Relaxed structures from a DFT study of these cases:
- atomic Cl on the Si-terminated tetragonal MoSi2(112) surface; 1.2 Cl atoms/nm²
- subsurface interstitial Cl under the Si-terminated tetragonal MoSi2(112) surface; 1.2 Cl atoms/nm²
- inward diffusion of Cl at the Si-terminated tetragonal MoSi2(112) surface; 1.2 Cl atoms/nm²
- outward diffusion of Cl at the Si-terminated tetragonal MoSi2(112) surface; 1.2 Cl atoms/nm²
- the transition state for diffusion of Cl into the Si-terminated tetragonal MoSi2(112) surface; 1.2 Cl atoms/nm²

They can include metastable forms, forms that only their symmetry keeps from distorting, and reference structures, such as a clean host or a free molecule. Many lattices were held, and may come from another functional. Learned potentials proposed many of the starting structures, and made any amorphous part.

A slab (1 Cl, 20 Mo and 48 Si atoms), relaxed in rev-vdW-DF2 with the first 20 atoms held:
69
Lattice="9.0932 0 0 -4.5466 9.0856 0 0 0 24" pbc="T T F"
Si 2.273 3.452 5.5
Si 6.82 3.452 5.5
Si -2.273 7.995 5.5
Si 2.273 7.995 5.5
Si 0 2.289 6.172
Si 4.546 2.289 6.172
Si 0 6.832 6.172
Si 4.546 6.832 6.172
Mo 2.273 1.168 6.82
Mo 6.82 1.168 6.82
Mo -2.273 5.711 6.82
Mo 2.273 5.711 6.82
Si 0 0.047 7.468
Si 4.546 0.047 7.468
Si 0 4.59 7.468
Si 4.546 4.59 7.468
Si 2.273 3.426 8.141
Si 6.82 3.426 8.141
Si -2.273 7.969 8.141
Si 2.273 7.969 8.141
Mo -0.007 2.301 8.792
Mo 4.554 2.304 8.782
Mo 0.014 6.834 8.79
Mo 4.535 6.832 8.791
Si 2.273 1.163 9.391
Si 6.821 1.159 9.404
Si -2.273 5.7 9.393
Si 2.273 5.709 9.407
Si 0.005 0.01 10.094
Si 4.547 0.02 10.084
Si 0.002 4.553 10.105
Si 4.546 4.551 10.11
Mo -2.276 7.972 10.661
Mo 2.278 3.425 10.755
Mo 6.824 3.429 10.765
Mo 2.284 7.97 10.761
Si -0.002 2.289 11.42
Si 4.547 2.308 11.412
Si -0.049 6.872 11.396
Si 4.569 6.855 11.399
Si 2.3 1.121 12.035
Si 6.806 1.14 12.087
Si -2.279 5.669 12.053
Si 2.26 5.688 12.086
Mo 4.592 0.053 12.683
Mo -0.008 4.546 12.726
Mo 4.539 4.578 12.767
Mo -4.519 9.068 12.757
Si 2.249 3.389 13.325
Si 6.816 3.42 13.364
Si 2.263 7.969 13.377
Si 0.045 6.821 13.945
Cl -2.457 7.904 13.851
Si -0.016 2.271 14.137
Si 4.557 2.273 14.102
Si 4.395 6.779 14.055
Mo 2.25 1.119 14.591
Mo 6.791 1.072 14.679
Mo -2.242 5.588 14.67
Mo 2.216 5.68 14.671
Si 4.474 0.071 15.327
Si 0.047 4.473 15.343
Si -0.025 0.089 15.432
Si 4.551 4.577 15.423
Si 2.497 3.269 15.83
Si 6.99 3.284 15.865
Si 2.111 7.919 16.091
Si -0.067 6.761 16.38
Si 4.239 6.779 16.521

A slab (1 Cl, 20 Mo and 48 Si atoms), relaxed in rev-vdW-DF2 with the first 20 atoms held:
69
Lattice="9.0932 0 0 -4.5466 9.0856 0 0 0 24" pbc="T T F"
Si 2.273 3.452 5.5
Si 6.82 3.452 5.5
Si -2.273 7.995 5.5
Si 2.273 7.995 5.5
Si 0 2.289 6.172
Si 4.546 2.289 6.172
Si 0 6.832 6.172
Si 4.546 6.832 6.172
Mo 2.273 1.168 6.82
Mo 6.82 1.168 6.82
Mo -2.273 5.711 6.82
Mo 2.273 5.711 6.82
Si 0 0.047 7.468
Si 4.546 0.047 7.468
Si 0 4.59 7.468
Si 4.546 4.59 7.468
Si 2.273 3.426 8.141
Si 6.82 3.426 8.141
Si -2.273 7.969 8.141
Si 2.273 7.969 8.141
Mo 0.004 2.302 8.815
Mo 4.555 2.274 8.84
Mo 0.011 6.835 8.842
Mo 4.52 6.842 8.837
Si 2.224 1.171 9.361
Si 6.899 1.204 9.439
Si -2.266 5.68 9.424
Si 2.278 5.713 9.437
Si 0.256 9.08 9.823
Si 0.028 4.547 10.128
Si 4.539 4.583 10.105
Si -4.541 9.078 10.147
Mo -2.355 7.819 10.742
Mo 2.279 3.424 10.791
Mo 6.861 3.431 10.785
Mo 2.255 7.977 10.892
Si -0.097 2.285 11.4
Si 4.657 2.512 11.453
Si 0.047 6.758 11.488
Si 4.577 6.821 11.514
Cl 3.614 0.223 11.702
Si 6.797 1.126 12.216
Si -2.219 5.661 12.165
Si 2.341 5.654 12.164
Si 1.936 1.497 12.335
Mo 0.034 0.021 12.759
Mo 0.066 4.501 12.764
Mo 4.602 4.56 12.786
Si 6.907 3.399 13.446
Si 2.389 3.493 13.509
Si -2.509 7.818 13.457
Si 2.576 7.823 13.485
Mo 0.36 8.972 13.494
Si 0.101 6.59 14.095
Si 4.639 2.338 14.182
Si 0.085 2.296 14.341
Mo -2.179 5.609 14.742
Mo 2.363 1.117 14.758
Mo 6.952 1.152 14.816
Mo 2.365 5.608 14.792
Si 4.624 6.877 14.796
Si 0.059 4.489 15.42
Si 4.633 4.495 15.41
Si 0.104 0.093 15.505
Si -1.347 7.896 15.625
Si 1.621 7.896 15.793
Si 2.221 3.315 16.027
Si 6.816 3.356 15.995
Si 4.64 0.699 16.134

A slab (1 Cl, 20 Mo and 48 Si atoms), relaxed in rev-vdW-DF2 with the first 20 atoms held:
69
Lattice="9.0932 0 0 -4.5466 9.0856 0 0 0 24" pbc="T T F"
Si 2.273 3.452 5.5
Si 6.82 3.452 5.5
Si -2.273 7.995 5.5
Si 2.273 7.995 5.5
Si 0 2.289 6.172
Si 4.546 2.289 6.172
Si 0 6.832 6.172
Si 4.546 6.832 6.172
Mo 2.273 1.168 6.82
Mo 6.82 1.168 6.82
Mo -2.273 5.711 6.82
Mo 2.273 5.711 6.82
Si 0 0.047 7.468
Si 4.546 0.047 7.468
Si 0 4.59 7.468
Si 4.546 4.59 7.468
Si 2.273 3.426 8.141
Si 6.82 3.426 8.141
Si -2.273 7.969 8.141
Si 2.273 7.969 8.141
Mo 0.001 2.301 8.784
Mo 4.549 2.295 8.806
Mo 0.006 6.827 8.782
Mo 4.541 6.834 8.817
Si 2.273 1.162 9.377
Si 6.823 1.154 9.404
Si -2.269 5.692 9.4
Si 2.274 5.7 9.411
Si 0.002 0.018 10.094
Si 4.55 4.531 10.123
Si 0.009 4.551 10.123
Si 4.541 0.005 10.189
Mo -2.283 7.949 10.718
Mo 2.275 3.43 10.765
Mo 6.833 3.42 10.758
Mo 2.276 7.969 10.771
Si 0.007 6.815 11.332
Si -0.006 2.317 11.399
Si 4.561 2.309 11.436
Si 4.549 6.802 11.414
Si 2.285 1.156 11.978
Si 6.763 1.106 12.097
Si -2.217 5.67 12.084
Si 2.228 5.713 12.137
Mo 0.057 0.004 12.695
Mo 4.555 4.537 12.758
Mo 0.011 4.56 12.773
Si 6.73 3.371 13.322
Si -2.456 7.783 13.324
Si 2.395 8 13.346
Si 2.407 3.406 13.384
Cl -0.402 8.735 13.498
Si 0.157 2.195 13.92
Si 4.519 6.829 14.127
Mo 2.419 1.05 14.605
Mo 7.019 1.143 14.646
Si 4.68 2.359 14.567
Mo -2.385 5.648 14.643
Mo 2.35 5.765 14.682
Si -0.047 6.13 14.951
Si 0.179 0.126 15.326
Si -1.164 3.541 15.47
Si 4.512 4.64 15.459
Mo 0.808 8.468 15.459
Si 1.368 3.63 15.701
Si -2.311 7.756 15.991
Si 3.031 7.743 16.221
Si 3.221 2.5 16.673
Si 3.634 0.184 17.107

A slab (1 Cl, 20 Mo and 48 Si atoms), relaxed in rev-vdW-DF2 with the first 20 atoms held:
69
Lattice="9.0932 0 0 -4.5466 9.0856 0 0 0 24" pbc="T T F"
Si 2.273 3.452 5.5
Si 6.82 3.452 5.5
Si -2.273 7.995 5.5
Si 2.273 7.995 5.5
Si 0 2.289 6.172
Si 4.546 2.289 6.172
Si 0 6.832 6.172
Si 4.546 6.832 6.172
Mo 2.273 1.168 6.82
Mo 6.82 1.168 6.82
Mo -2.273 5.711 6.82
Mo 2.273 5.711 6.82
Si 0 0.047 7.468
Si 4.546 0.047 7.468
Si 0 4.59 7.468
Si 4.546 4.59 7.468
Si 2.273 3.426 8.141
Si 6.82 3.426 8.141
Si -2.273 7.969 8.141
Si 2.273 7.969 8.141
Mo 0.002 2.297 8.82
Mo 4.547 2.291 8.839
Mo 0 6.813 8.777
Mo 4.548 6.854 8.814
Si 2.278 1.155 9.438
Si 6.814 1.157 9.43
Si -2.263 5.71 9.407
Si 2.263 5.704 9.405
Si -0.004 9.002 10.004
Si 0.001 0.014 10.112
Si -0.002 4.571 10.107
Si 4.548 4.665 10.073
Mo 2.288 7.95 10.735
Mo 2.258 3.429 10.78
Mo 6.84 3.443 10.771
Mo -2.291 7.958 10.763
Si 4.554 2.634 11.314
Si 0.017 2.333 11.431
Si -0.014 6.88 11.396
Si 4.542 6.859 11.479
Si 2.128 1.144 12.123
Si 7.012 1.186 12.09
Si -2.292 5.716 12.118
Si 2.257 5.703 12.103
Cl 4.594 0.787 12.459
Mo -0.005 4.596 12.732
Mo 9.092 0 12.776
Mo 4.523 4.6 12.767
Si 2.229 7.967 13.273
Si 2.341 3.387 13.378
Si 6.758 3.417 13.383
Si -2.242 8.01 13.412
Si 0.025 2.381 14.217
Si -0.124 6.635 14.185
Si 4.532 6.889 14.191
Mo 6.949 1.24 14.706
Si 4.529 2.464 14.715
Mo -2.363 5.646 14.689
Mo 2.226 5.692 14.686
Mo 0.257 8.95 14.664
Mo 2.196 1.166 14.77
Si 0.039 0.103 15.419
Si -0.014 4.591 15.383
Si 4.486 4.699 15.432
Si 2.528 7.951 15.825
Si 2.166 3.407 15.894
Si 6.974 3.408 15.919
Si -1.889 7.785 15.981
Si 3.787 0.422 16.97

A slab (1 Cl, 20 Mo and 48 Si atoms), relaxed in rev-vdW-DF2 with the first 20 atoms held:
69
Lattice="9.0932 0 0 -4.5466 9.0856 0 0 0 24" pbc="T T F"
Si 2.273 3.452 5.5
Si 6.82 3.452 5.5
Si -2.273 7.995 5.5
Si 2.273 7.995 5.5
Si 0 2.289 6.172
Si 4.546 2.289 6.172
Si 0 6.832 6.172
Si 4.546 6.832 6.172
Mo 2.273 1.168 6.82
Mo 6.82 1.168 6.82
Mo -2.273 5.711 6.82
Mo 2.273 5.711 6.82
Si 0 0.047 7.468
Si 4.546 0.047 7.468
Si 0 4.59 7.468
Si 4.546 4.59 7.468
Si 2.273 3.426 8.141
Si 6.82 3.426 8.141
Si -2.273 7.969 8.141
Si 2.273 7.969 8.141
Mo 0.011 2.29 8.847
Mo 4.517 2.295 8.826
Mo 0.014 6.819 8.837
Mo 4.548 6.853 8.819
Si -2.335 5.722 9.339
Si 6.825 1.129 9.42
Si 2.278 1.166 9.439
Si 2.366 5.755 9.443
Si 0.303 4.536 9.804
Si 0.027 0.018 10.147
Si 4.536 0.03 10.11
Si 4.556 4.532 10.149
Mo 6.709 3.258 10.718
Mo -2.267 7.965 10.808
Mo 2.314 7.978 10.787
Mo 2.274 3.429 10.87
Si 4.451 6.841 11.415
Si 0.041 2.247 11.545
Si 4.579 2.268 11.519
Si 0.129 7.042 11.488
Cl -0.989 4.797 11.588
Si 2.316 1.112 12.161
Si 6.87 1.133 12.174
Si 2.278 5.663 12.201
Si -2.636 6.055 12.374
Mo 4.597 0.031 12.809
Mo 4.604 4.517 12.798
Mo -4.495 9.059 12.789
Mo 0.308 4.434 13.349
Si 2.497 3.31 13.45
Si 2.343 7.931 13.43
Si 6.888 3.35 13.498
Si -2.165 8.045 13.524
Si -0.004 2.122 14.248
Si 0.072 6.853 14.277
Si 4.611 2.268 14.41
Si 4.611 6.845 14.38
Mo 6.875 1.047 14.764
Mo 2.353 1.08 14.771
Mo -2.211 5.65 14.783
Mo 2.385 5.684 14.794
Si -4.514 9.054 15.435
Si 0.028 9.059 15.427
Si 4.564 4.579 15.47
Si 1.674 3.337 15.783
Si -0.04 4.874 15.908
Si 6.615 3.271 15.961
Si -2.352 7.871 16.036
Si 2.164 7.855 15.963

A slab (1 Cl, 20 Mo and 48 Si atoms), relaxed in rev-vdW-DF2 with the first 20 atoms held:
69
Lattice="9.0932 0 0 -4.5466 9.0856 0 0 0 24" pbc="T T F"
Si 2.273 3.452 5.5
Si 6.82 3.452 5.5
Si -2.273 7.995 5.5
Si 2.273 7.995 5.5
Si 0 2.289 6.172
Si 4.546 2.289 6.172
Si 0 6.832 6.172
Si 4.546 6.832 6.172
Mo 2.273 1.168 6.82
Mo 6.82 1.168 6.82
Mo -2.273 5.711 6.82
Mo 2.273 5.711 6.82
Si 0 0.047 7.468
Si 4.546 0.047 7.468
Si 0 4.59 7.468
Si 4.546 4.59 7.468
Si 2.273 3.426 8.141
Si 6.82 3.426 8.141
Si -2.273 7.969 8.141
Si 2.273 7.969 8.141
Mo 0.003 2.295 8.809
Mo 4.544 2.296 8.808
Mo 0.001 6.838 8.816
Mo 4.545 6.834 8.812
Si -2.274 5.689 9.317
Si 2.273 1.155 9.414
Si 6.821 1.172 9.415
Si 2.274 5.7 9.4
Si 0.02 0.014 10.097
Si 4.532 0.013 10.095
Si 0.016 4.54 10.091
Si 4.536 4.543 10.115
Mo 2.275 7.986 10.749
Mo 2.276 3.422 10.761
Mo 6.81 3.421 10.754
Mo -2.269 7.959 10.767
Si -0.003 2.306 11.446
Si 4.546 2.292 11.436
Si 0.109 6.882 11.409
Si 4.449 6.869 11.389
Si 2.268 1.145 12.086
Si 6.818 1.135 12.084
Cl -2.226 5.7 12.101
Si 2.259 5.673 12.091
Mo 4.532 0.003 12.727
Mo -0.015 4.556 12.705
Mo -4.542 9.083 12.722
Mo 4.526 4.546 12.762
Si 6.808 3.323 13.433
Si 2.28 3.412 13.354
Si 2.27 7.951 13.371
Si -2.289 8.055 13.437
Si 4.513 6.823 14.044
Si -0.003 2.314 14.219
Si 4.537 2.281 14.19
Si 0.014 6.847 14.25
Mo -2.264 5.694 14.53
Mo 2.238 5.663 14.631
Mo 6.833 1.078 14.657
Mo 2.264 1.15 14.674
Si 0.023 0.028 15.325
Si 4.558 0.046 15.33
Si -0.072 4.561 15.339
Si 4.574 4.602 15.475
Si 2.16 3.376 15.867
Si 6.745 3.338 15.954
Si -2.009 7.856 15.957
Si 2.189 7.88 15.953
Si 4.909 6.806 16.578
